Relaxed structures: I4/m Zr5Te4(110) on Fm-3m SrS(100)

5 cells of Zr5Te4(110) on 8 of SrS(100), with [1-13] along [01-3]; the film is strained by −0.2% and −1.5% in the plane and +0.9% along its normal. The learned potential PET-MAD placed the film on the substrate, for up to three pairs of terminations. DFT then relaxed up to 6 Å on each side of the interface, with the rest of the substrate held and the rest of the film rigid, and the same atoms of each slab alone.

The interface (48 S, 48 Sr, 40 Te and 50 Zr atoms), relaxed in r2SCAN+rVV10:
186
Lattice="4.2603 8.5205 0 -12.7808 8.5205 0 0 0 44.8" pbc="T T F"
S -4.257 4.264 7.008
S 0.004 4.264 7.008
S -12.777 8.524 7.008
S -8.517 8.524 7.008
S -4.257 8.524 7.008
S 0.004 8.524 7.008
S -8.517 12.784 7.008
S -4.257 12.784 7.008
Sr -2.126 2.133 7.054
Sr -6.387 6.393 7.054
Sr -2.126 6.393 7.054
Sr 2.134 6.393 7.054
Sr -10.647 10.653 7.054
Sr -6.387 10.653 7.054
Sr -2.126 10.653 7.054
Sr -6.387 14.913 7.054
S -2.127 2.134 10.011
Sr -4.255 4.264 9.995
Sr 0.005 4.264 9.995
S -6.387 6.395 10.011
S -2.127 6.395 10.011
S 2.133 6.395 10.011
Sr -12.776 8.524 9.995
Sr -8.516 8.524 9.995
Sr -4.255 8.524 9.995
Sr 0.005 8.524 9.995
S -10.648 10.655 10.011
S -6.387 10.655 10.011
S -2.127 10.655 10.011
Sr -8.516 12.785 9.995
Sr -4.255 12.785 9.995
S -6.387 14.915 10.011
S 0 0 13.018
Sr -2.13 2.13 13.018
S -4.26 4.26 13.018
S 0 4.26 13.018
Sr -6.39 6.39 13.018
Sr -2.13 6.39 13.018
Sr 2.13 6.39 13.018
S -8.521 8.521 13.018
S -4.26 8.521 13.018
S 0 8.521 13.018
Sr -10.651 10.651 13.018
Sr -6.39 10.651 13.018
Sr -2.13 10.651 13.018
S -8.521 12.781 13.018
S -4.26 12.781 13.018
Sr -6.39 14.911 13.018
Sr 0 0 16.03
S -2.13 2.13 16.03
Sr -4.26 4.26 16.03
Sr 0 4.26 16.03
S -6.39 6.39 16.03
S -2.13 6.39 16.03
S 2.13 6.39 16.03
Sr -8.521 8.521 16.03
Sr -4.26 8.521 16.03
Sr 0 8.521 16.03
S -10.651 10.651 16.03
S -6.39 10.651 16.03
S -2.13 10.651 16.03
Sr -8.521 12.781 16.03
Sr -4.26 12.781 16.03
S -6.39 14.911 16.03
Sr -2.139 2.141 18.99
Sr -6.395 6.398 19
Sr 2.135 6.376 19.046
S -8.562 8.507 19.03
S -4.226 8.535 18.97
Sr -6.432 10.655 18.968
S -4.252 12.764 18.968
S -4.261 4.284 19.067
S 0.005 4.257 19.059
Sr -2.117 6.413 19.08
S -12.763 8.51 19.053
S -0.016 8.538 19.069
Sr -10.643 10.633 19.107
Sr -2.117 10.666 19.053
S -8.545 12.774 19.118
Sr -6.395 14.886 19.082
S -2.178 2.225 21.841
S -6.436 10.619 21.803
S -6.383 6.372 21.905
Sr -4.345 8.538 21.874
Sr -4.269 12.753 21.876
Sr -0.039 4.275 22.014
S 2.113 6.319 21.974
Sr 4.128 8.445 22.022
Sr -8.419 8.49 22.045
Sr -4.296 4.321 22.115
Sr 0.119 8.611 22.092
S -2.047 6.631 22.219
S -6.211 14.844 22.167
S -2.259 10.709 22.347
Sr -8.486 12.749 22.307
S -10.715 10.441 22.385
Zr -11.112 9.477 25.038
Zr -3.357 10.934 25.009
Te -6.17 11.745 25.017
Zr -5.283 14.491 25.012
Te -1.158 1.474 25.078
Te -2.955 4.749 25.14
Zr -1.828 7.388 25.061
Te -4.609 8.305 25.057
Te -8.066 15.28 25.061
Zr -0.113 4.148 25.545
Te -6.81 5.107 25.687
Te -8.429 8.549 25.68
Te -0.739 10.067 25.738
Te 0.899 6.832 25.78
Te -10.086 12.022 25.803
Zr -4.503 6.249 27.13
Zr -6.141 9.703 27.119
Zr -7.771 13.124 27.104
Zr -2.737 2.745 27.192
Zr 3.201 7.97 27.199
Zr -10.685 7.419 27.526
Zr -3.039 9.074 27.535
Zr -4.724 12.519 27.547
Zr 0.397 2.217 27.619
Zr -1.39 5.706 27.61
Zr -7.653 6.805 27.94
Zr -1.701 11.874 27.918
Zr 1.745 5.113 28.018
Zr 0.042 8.494 28.029
Zr -9.303 10.201 27.964
Te -3.645 4.529 29.337
Te -5.325 7.965 29.329
Te -7.006 11.376 29.33
Te -8.7 14.752 29.344
Te 2.352 9.639 29.427
Zr -0.882 3.78 30.044
Zr -2.586 7.188 30.044
Zr -11.959 8.892 30.044
Zr -4.29 10.596 30.044
Zr -5.994 14.004 30.044
Te 0.244 6.476 30.103
Te -9.129 8.18 30.103
Te -1.46 9.884 30.103
Te -10.833 11.588 30.103
Te -3.165 13.292 30.103
Zr 0.812 2.47 32.742
Te -2.014 3.18 32.686
Zr -0.892 5.879 32.742
Te -3.718 6.589 32.686
Zr -10.265 7.583 32.742
Te 3.95 8.293 32.686
Zr -2.596 9.287 32.742
Te -5.422 9.997 32.686
Zr -4.301 12.695 32.742
Te -7.126 13.405 32.686
Te 1.819 5.117 33.475
Te -7.554 6.821 33.475
Te 0.115 8.525 33.475
Te -9.258 10.229 33.475
Te -1.59 11.933 33.475
Zr -3.501 4.572 34.792
Zr -5.205 7.981 34.792
Zr 2.463 9.685 34.792
Zr -6.909 11.389 34.792
Zr -8.613 14.797 34.792
Zr -0.456 3.969 35.202
Zr -2.16 7.377 35.202
Zr -11.533 9.081 35.202
Zr -3.865 10.785 35.202
Zr -5.569 14.193 35.202
Zr -6.792 5.068 35.714
Zr 0.877 6.772 35.714
Zr -8.496 8.476 35.714
Zr -0.827 10.18 35.714
Zr -10.2 11.884 35.714
Te -2.752 2.82 37.036
Te -4.456 6.228 37.036
Te 3.212 7.932 37.036
Te -6.16 9.636 37.036
Te -7.864 13.045 37.036
Zr 0 2.067 37.474
Zr -1.704 5.475 37.474
Zr -3.408 8.883 37.474
Zr -5.112 12.291 37.474
Zr -6.816 15.699 37.474
Te 1.063 4.73 37.814
Te -8.31 6.434 37.814
Te -0.641 8.139 37.814
Te -10.014 9.843 37.814
Te -2.345 11.547 37.814

The strained slab of I4/m Zr5Te4(110) alone (40 Te and 50 Zr atoms), relaxed in r2SCAN+rVV10:
90
Lattice="4.2603 8.5205 0 -12.7808 8.5205 0 0 0 25.92" pbc="T T F"
Te -1.187 1.493 6.564
Te -2.891 4.902 6.564
Te -4.596 8.31 6.564
Te -6.3 11.718 6.564
Te -8.004 15.126 6.564
Zr -0.111 4.162 6.897
Zr -1.815 7.57 6.897
Zr -11.188 9.274 6.897
Zr -3.519 10.978 6.897
Zr -5.223 14.386 6.897
Te -6.743 5.106 7.319
Te 0.925 6.81 7.319
Te -8.447 8.514 7.319
Te -0.779 10.218 7.319
Te -10.151 11.922 7.319
Zr -2.754 2.841 8.672
Zr -4.458 6.25 8.672
Zr 3.21 7.954 8.672
Zr -6.163 9.658 8.672
Zr -7.867 13.066 8.672
Zr 0.354 2.266 9.158
Zr -1.35 5.675 9.158
Zr -10.722 7.379 9.158
Zr -3.054 9.083 9.158
Zr -4.758 12.491 9.158
Zr 1.73 5.087 9.557
Zr -7.643 6.791 9.557
Zr 0.026 8.495 9.557
Zr -9.347 10.199 9.557
Zr -1.679 11.903 9.557
Te -3.629 4.536 10.895
Te -5.333 7.944 10.895
Te 2.336 9.649 10.895
Te -7.037 11.353 10.895
Te -8.741 14.761 10.895
Zr -0.904 3.771 11.616
Zr -2.608 7.179 11.616
Zr -11.981 8.883 11.616
Zr -4.312 10.588 11.616
Zr -6.016 13.996 11.616
Te 0.222 6.467 11.675
Te -9.151 8.171 11.675
Te -1.482 9.875 11.675
Te -10.855 11.579 11.675
Te -3.186 13.284 11.675
Zr 0.79 2.462 14.314
Te -2.036 3.172 14.258
Zr -0.914 5.87 14.314
Te -3.74 6.58 14.258
Zr -10.287 7.574 14.314
Te 3.929 8.284 14.258
Zr -2.618 9.278 14.314
Te -5.444 9.989 14.258
Zr -4.322 12.687 14.314
Te -7.148 13.397 14.258
Te 1.797 5.109 15.047
Te -7.576 6.813 15.047
Te 0.093 8.517 15.047
Te -9.28 10.221 15.047
Te -1.611 11.925 15.047
Zr -3.523 4.564 16.364
Zr -5.227 7.972 16.364
Zr 2.441 9.676 16.364
Zr -6.931 11.38 16.364
Zr -8.635 14.789 16.364
Zr -0.478 3.96 16.774
Zr -2.182 7.368 16.774
Zr -11.555 9.072 16.774
Zr -3.886 10.777 16.774
Zr -5.59 14.185 16.774
Zr -6.814 5.059 17.285
Zr 0.855 6.763 17.285
Zr -8.518 8.467 17.285
Zr -0.849 10.172 17.285
Zr -10.222 11.876 17.285
Te -2.774 2.812 18.608
Te -4.478 6.22 18.608
Te 3.19 7.924 18.608
Te -6.182 9.628 18.608
Te -7.886 13.036 18.608
Zr -0.022 2.058 19.046
Zr -1.726 5.466 19.046
Zr -3.43 8.875 19.046
Zr -5.134 12.283 19.046
Zr -6.838 15.691 19.046
Te 1.041 4.722 19.386
Te -8.332 6.426 19.386
Te -0.663 8.13 19.386
Te -10.036 9.834 19.386
Te -2.367 11.538 19.386
